Relaxed surfaces of Ga8BiAs6N (F-43m)

Miller indices refer to the conventional cell with roughly a = 11.2 Å. A slab's termination, or an adsorbate's site, needn't be the most stable one. Unless it was free, the lattice is the bulk crystal's, which may come from another functional.

A (110) slab (18 As, 3 Bi, 24 Ga and 3 N atoms), relaxed in r2SCAN with the first 16 atoms held:
48
Lattice="7.9502 0 0 0 11.2433 0 0 0 24.6432" pbc="T T F"
Ga 3.975 10.011 11.205
Ga 0 9.746 11.321
As 1.975 2.811 11.438
As 5.975 2.811 11.438
As 2 8.432 11.463
As 5.95 8.432 11.463
Ga 3.975 4.124 11.58
Ga 0 4.39 11.696
Bi 0 0 13.438
Ga 2.117 1.497 13.438
Ga 5.833 1.497 13.438
N 0 5.622 13.438
As 3.975 5.639 13.438
Ga 1.742 6.854 13.438
Ga 6.208 6.854 13.438
As 3.975 11.226 13.438
As 1.977 2.292 7.274
As 5.973 2.292 7.274
As 2.08 8.636 7.282
As 5.871 8.636 7.282
Ga 3.975 3.542 7.69
Ga 0 9.67 7.849
Ga 0 3.556 8.053
Ga 3.975 9.896 8.207
Bi 3.975 5.606 9.307
Ga 1.879 7.225 9.314
Ga 6.071 7.225 9.314
As 0 0.092 9.523
Ga 2.261 1.228 9.493
Ga 5.689 1.228 9.493
As 0 5.626 9.487
N 3.975 0.04 9.625
Ga 0 4.455 15.149
As 1.995 2.934 15.392
As 5.955 2.934 15.392
As 1.988 8.362 15.453
As 5.963 8.362 15.453
Ga 3.975 9.87 15.502
Ga 3.975 4.341 15.554
Ga 0 9.75 15.669
N 3.975 0.124 16.753
Ga 2.213 0.907 16.802
Ga 5.737 0.907 16.802
Ga 1.957 6.663 17.144
Ga 5.993 6.663 17.144
As 0 5.342 17.452
As 0 11.118 17.681
Bi 3.975 5.33 18.203

A (110) slab (18 As, 3 Bi, 24 Ga and 3 N atoms), relaxed in r2SCAN:
48
Lattice="7.9502 0 0 0 11.2433 0 0 0 26.41" pbc="T T F"
As 1.84 3.058 7.122
As 6.11 3.058 7.122
Ga 3.975 3.925 7.677
Ga 0 4.253 8.179
Bi 0 10.867 8.569
Ga 2.007 1.406 9.023
Ga 5.943 1.406 9.023
As 3.975 11.154 9.111
As 3.975 5.779 9.186
N 0 5.614 9.656
Ga 1.705 6.648 9.857
Ga 6.245 6.648 9.857
Ga 3.975 4.07 11.033
As 1.978 2.701 11.139
As 5.972 2.701 11.139
Ga 0 10.044 11.112
Ga 0 4.189 11.284
As 1.98 8.627 11.253
As 5.97 8.627 11.253
Ga 3.975 10.282 11.409
As 0 0.086 13.205
N 3.975 0.097 13.205
Ga 2.246 1.29 13.205
Ga 5.704 1.29 13.205
Bi 3.975 5.583 13.205
As 0 5.689 13.205
Ga 1.896 7.206 13.205
Ga 6.054 7.206 13.205
Ga 3.975 10.282 15.001
Ga 0 4.189 15.126
As 1.98 8.627 15.157
As 5.97 8.627 15.157
As 1.978 2.701 15.271
As 5.972 2.701 15.271
Ga 0 10.044 15.298
Ga 3.975 4.07 15.377
Ga 1.705 6.648 16.553
Ga 6.245 6.648 16.553
N 0 5.614 16.754
As 3.975 5.779 17.224
As 3.975 11.154 17.299
Ga 2.007 1.406 17.387
Ga 5.943 1.406 17.387
Bi 0 10.867 17.841
Ga 0 4.253 18.231
Ga 3.975 3.925 18.733
As 1.84 3.058 19.288
As 6.11 3.058 19.288

A (210) slab (30 As, 5 Bi, 40 Ga and 5 N atoms), relaxed in r2SCAN with the first 28 atoms held:
80
Lattice="11.2433 0 0 -5.6217 12.5704 0 0 0 26.9117" pbc="T T F"
Bi 0 0 11.589
N 5.622 0 11.589
As -2.811 6.301 11.596
As 2.811 6.27 11.581
Ga 7.119 4.359 12.094
Ga -1.232 10.918 12.139
Ga 4.124 10.562 12.258
Ga 1.232 4.477 12.45
As 2.811 2.522 12.83
As -0.017 8.799 12.846
As 5.639 8.799 12.846
As 8.432 2.506 12.861
Ga 6.854 0.551 13.241
Ga 4.124 7.037 13.433
Ga 1.497 0.67 13.597
Ga -1.232 6.681 13.552
N 0 5.028 14.103
Bi 5.622 5.028 14.103
As -2.811 11.298 14.095
As 2.811 11.329 14.11
Ga 1.497 9.387 14.608
Ga -1.232 3.375 14.654
Ga 4.124 3.019 14.772
Ga 6.854 9.505 14.964
As -2.811 7.55 15.344
As -0.017 1.257 15.36
As 5.639 1.257 15.36
As 2.811 7.534 15.375
As 6.161 9.934 7.526
As 8.169 5.477 7.618
As 3.014 5.308 7.747
As 0.321 11.372 7.697
Ga 4.396 0.454 7.954
Ga 6.816 7.51 8.164
Bi 0.502 7.321 8.333
Ga -1.023 9.531 8.646
Ga 7.304 3.491 8.744
As 8.404 1.325 8.847
Ga 1.866 3.659 8.972
Ga 4.564 9.155 9.125
As 2.62 1.212 9.23
Ga -4.304 11.492 9.435
Ga -1.466 5.851 9.535
N 5.495 7.464 9.624
Ga 4.337 5.807 9.736
Ga 1.235 12.264 9.947
As 5.543 3.7 10.341
As -0.113 3.921 10.402
As -2.689 9.969 10.361
As 2.684 10.103 10.368
Ga 9.664 2.003 10.806
Ga 1.328 8.101 10.865
Ga 6.911 8.059 10.997
Ga 4.403 1.577 11.123
Ga 1.082 5.592 15.785
Ga 4.414 11.76 15.937
Ga -1.553 12.048 16.138
Ga 7.15 5.724 16.158
N 5.59 10.101 16.298
As 2.549 3.668 16.58
As 8.559 3.835 16.579
Ga 4.427 8.555 16.99
Bi 0.111 9.973 16.951
Ga 7.034 2.044 17.182
Ga 1.266 1.694 17.376
Ga -1.604 7.824 17.503
Ga 4.577 3.986 17.834
As 5.444 6.288 17.781
As 8.729 0.299 17.911
As 0.16 6.179 18.023
Ga -4.609 10.543 18.015
As -2.983 12.439 18.114
Ga -1.009 4.087 18.289
N 5.673 2.628 18.407
Ga 2.341 10.631 18.476
As -2.962 9.011 19.233
As 4.505 9.657 19.268
Ga 6.289 7.787 19.428
Bi -0.64 1.696 19.46
Ga 5.319 1.293 19.719
